Relaxed structures: At2Br

Sheets with different numbers of (100) layers were taken from layered At2Br, stacked as in the bulk. Each sheet stands free in vacuum, and its atoms and in-plane lattice relaxed.

At2Br (C2), relaxed in r2SCAN+D3(BJ) (our DFT code):
{"group": "C2", "cell": {"a": 7.568, "b": 4.799, "c": 14.234, "beta": 95.73}, "sites": [["At", "2a", 0, 0.0349, 0], ["At", "2b", 0, 0.3687, 0.5], ["At", "4c", 0.0625, 0.6609, 0.1719], ["Br", "4c", 0.1715, 0.329, 0.3365]]}

At2Br (C2), relaxed in LDA (CP2K):
{"group": "C2", "cell": {"a": 7.477, "b": 4.537, "c": 13.993, "beta": 94.63}, "sites": [["At", "2a", 0, 0.0886, 0], ["At", "2b", 0, 0.3433, 0.5], ["At", "4c", 0.0673, 0.6688, 0.1719], ["Br", "4c", 0.1951, 0.3069, 0.3381]]}

A sheet of At2Br (C2), 1 layer, relaxed in r2SCAN+D3(BJ) (our DFT code):
6
Lattice="4.6244 0 0 0 12.4232 0 0 0 15.7952" pbc="T T F"
Br 1.626 7.905 5.687
At 3.027 10.196 6.791
At 0.119 0 7.898
At 1.597 6.212 7.898
At 3.027 2.228 9.004
Br 1.626 4.518 10.108

A sheet of At2Br (C2), 1 layer, relaxed in rVV10 (our DFT code):
6
Lattice="4.5382 0 0 0 12.255 0 0 0 15.7952" pbc="T T F"
Br 1.506 7.762 5.59
At 3.024 10.057 6.725
At 0.302 0 7.898
At 1.452 6.127 7.898
At 3.024 2.198 9.07
Br 1.506 4.493 10.205

A sheet of At2Br (C2), 1 layer, relaxed in LDA (CP2K):
6
Lattice="4.418 0 0 0 12.6078 0 0 0 15.7952" pbc="T T F"
Br 1.398 8.148 5.813
At 2.961 10.405 6.873
At 0.403 0 7.898
At 1.409 6.304 7.898
At 2.961 2.202 8.922
Br 1.398 4.46 9.982

A sheet of At2Br (C2), 2 layers, relaxed in r2SCAN+D3(BJ) (our DFT code):
12
Lattice="4.6004 0 0 0 13.917 0 0 0 19.5492" pbc="T T F"
Br 1.688 8.945 6.1
At 3.034 11.372 6.991
At 0.078 13.83 7.606
At 1.714 6.737 7.788
At 2.94 2.273 8.426
Br 1.511 4.527 9.475
Br 3.811 9.057 10.075
At 0.639 11.311 11.123
At 4.014 6.847 11.761
At 2.378 13.671 11.943
At 0.733 2.212 12.558
Br 3.988 4.639 13.449

A sheet of At2Br (C2), 2 layers, relaxed in rVV10 (our DFT code):
12
Lattice="4.531 0 0 0 14.0451 0 0 0 19.5492" pbc="T T F"
Br 1.571 9.093 6.129
At 3.039 11.528 7.063
At 0.253 13.992 7.688
At 1.606 6.837 7.822
At 2.936 2.323 8.475
Br 1.393 4.584 9.535
Br 3.659 9.124 10.014
At 0.67 11.386 11.074
At 3.872 6.871 11.727
At 2.519 13.762 11.861
At 0.774 2.181 12.486
Br 3.837 4.615 13.42

A sheet of At2Br (C2), 2 layers, relaxed in LDA (CP2K):
12
Lattice="4.4593 0 0 0 13.7812 0 0 0 19.5492" pbc="T T F"
Br 1.457 9.016 6.311
At 3.021 11.376 7.183
At 0.382 13.764 7.761
At 1.525 6.755 7.927
At 2.926 2.287 8.502
Br 1.317 4.485 9.554
Br 3.547 8.966 9.995
At 0.696 11.164 11.047
At 3.754 6.697 11.622
At 2.612 13.469 11.789
At 0.791 2.075 12.366
Br 3.687 4.435 13.239

A sheet of At2Br (C2), 3 layers, relaxed in r2SCAN+D3(BJ) (our DFT code):
18
Lattice="4.6354 0 0 0 14.1755 0 0 0 23.3032" pbc="T T F"
Br 1.664 9.184 6.236
At 3.069 11.588 7.085
At 0.098 14.06 7.605
At 1.739 6.867 7.767
At 2.984 2.284 8.287
Br 1.529 4.546 9.295
Br 3.865 9.103 10.179
At 0.705 11.42 11.071
At 4.033 6.748 11.652
At 2.439 13.836 11.652
At 0.705 2.077 12.233
Br 3.865 4.394 13.124
Br 1.529 8.951 14.008
At 2.984 11.213 15.016
At 1.739 6.629 15.536
At 0.098 13.612 15.698
At 3.069 1.908 16.218
Br 1.664 4.313 17.067

A sheet of At2Br (C2), 3 layers, relaxed in rVV10 (our DFT code):
18
Lattice="4.5574 0 0 0 14.2655 0 0 0 23.3032" pbc="T T F"
Br 1.552 9.269 6.252
At 3.061 11.687 7.139
At 0.267 14.167 7.667
At 1.634 6.927 7.821
At 2.973 2.311 8.348
Br 1.419 4.578 9.401
Br 3.722 9.16 10.106
At 0.724 11.493 11.051
At 3.892 6.791 11.652
At 2.547 13.924 11.652
At 0.724 2.089 12.252
Br 3.722 4.422 13.197
Br 1.419 9.005 13.902
At 2.973 11.271 14.956
At 1.634 6.656 15.483
At 0.267 13.681 15.636
At 3.061 1.895 16.164
Br 1.552 4.314 17.051

A sheet of At2Br (C2), 3 layers, relaxed in LDA (CP2K):
18
Lattice="4.4766 0 0 0 13.9262 0 0 0 23.3032" pbc="T T F"
Br 1.437 9.112 6.428
At 3.033 11.457 7.255
At 0.392 13.857 7.754
At 1.545 6.791 7.957
At 2.957 2.26 8.423
Br 1.349 4.461 9.492
Br 3.601 8.964 10.114
At 0.736 11.235 11.063
At 3.767 6.63 11.652
At 2.617 13.593 11.652
At 0.736 2.025 12.24
Br 3.601 4.296 13.189
Br 1.349 8.798 13.811
At 2.957 11 14.88
At 1.545 6.469 15.346
At 0.392 13.329 15.549
At 3.033 1.802 16.048
Br 1.437 4.147 16.875

A sheet of At2Br (C2), 4 layers, relaxed in r2SCAN+D3(BJ) (our DFT code):
24
Lattice="4.663 0 0 0 14.2298 0 0 0 27.0571" pbc="T T F"
Br 1.659 9.247 6.27
At 3.089 11.643 7.096
At 0.103 14.113 7.589
At 1.752 6.9 7.753
At 3.009 2.286 8.239
Br 1.539 4.548 9.234
Br 3.88 9.112 10.189
At 0.721 11.419 11.048
At 4.059 6.725 11.607
At 2.469 13.839 11.573
At 0.724 2.028 12.119
Br 3.887 4.331 13.011
Br 1.555 8.877 14.047
At 3.056 11.18 14.938
At 1.727 6.483 15.45
At 0.137 13.598 15.484
At 3.052 1.789 16.009
Br 1.549 4.096 16.868
Br 3.87 8.66 17.823
At 0.677 10.922 18.818
At 4.083 6.308 19.304
At 2.434 13.325 19.468
At 0.757 1.565 19.961
Br 3.99 3.961 20.787

A sheet of At2Br (C2), 4 layers, relaxed in rVV10 (our DFT code):
24
Lattice="4.5782 0 0 0 14.3233 0 0 0 27.0571" pbc="T T F"
Br 1.545 9.317 6.294
At 3.076 11.728 7.159
At 0.273 14.208 7.659
At 1.645 6.947 7.821
At 2.993 2.298 8.309
Br 1.432 4.567 9.354
Br 3.736 9.157 10.127
At 0.735 11.484 11.043
At 3.913 6.759 11.627
At 2.569 13.922 11.59
At 0.739 2.035 12.158
Br 3.745 4.357 13.118
Br 1.456 8.937 13.939
At 3.029 11.259 14.899
At 1.624 6.535 15.43
At 0.279 13.696 15.468
At 3.025 1.811 16.014
Br 1.447 4.138 16.93
Br 3.721 8.728 17.704
At 0.704 10.997 18.748
At 3.934 6.347 19.236
At 2.562 13.41 19.398
At 0.787 1.567 19.898
Br 3.834 3.978 20.763

A sheet of At2Br (C2), 4 layers, relaxed in LDA (CP2K):
24
Lattice="4.4851 0 0 0 13.9505 0 0 0 27.0571" pbc="T T F"
Br 1.439 9.095 6.441
At 3.038 11.438 7.262
At 0.394 13.837 7.749
At 1.552 6.763 7.957
At 2.965 2.218 8.404
Br 1.355 4.422 9.473
Br 3.602 8.916 10.133
At 0.736 11.18 11.064
At 2.624 13.546 11.612
At 3.779 6.572 11.658
At 0.75 1.962 12.182
Br 3.63 4.229 13.173
Br 1.388 8.72 13.884
At 2.992 10.986 14.875
At 1.536 6.377 15.4
At 0.382 13.353 15.445
At 2.978 1.769 15.993
Br 1.36 4.033 16.924
Br 3.597 8.526 17.584
At 0.722 10.731 18.653
At 3.795 6.186 19.1
At 2.637 13.063 19.308
At 0.796 1.511 19.795
Br 3.682 3.853 20.616
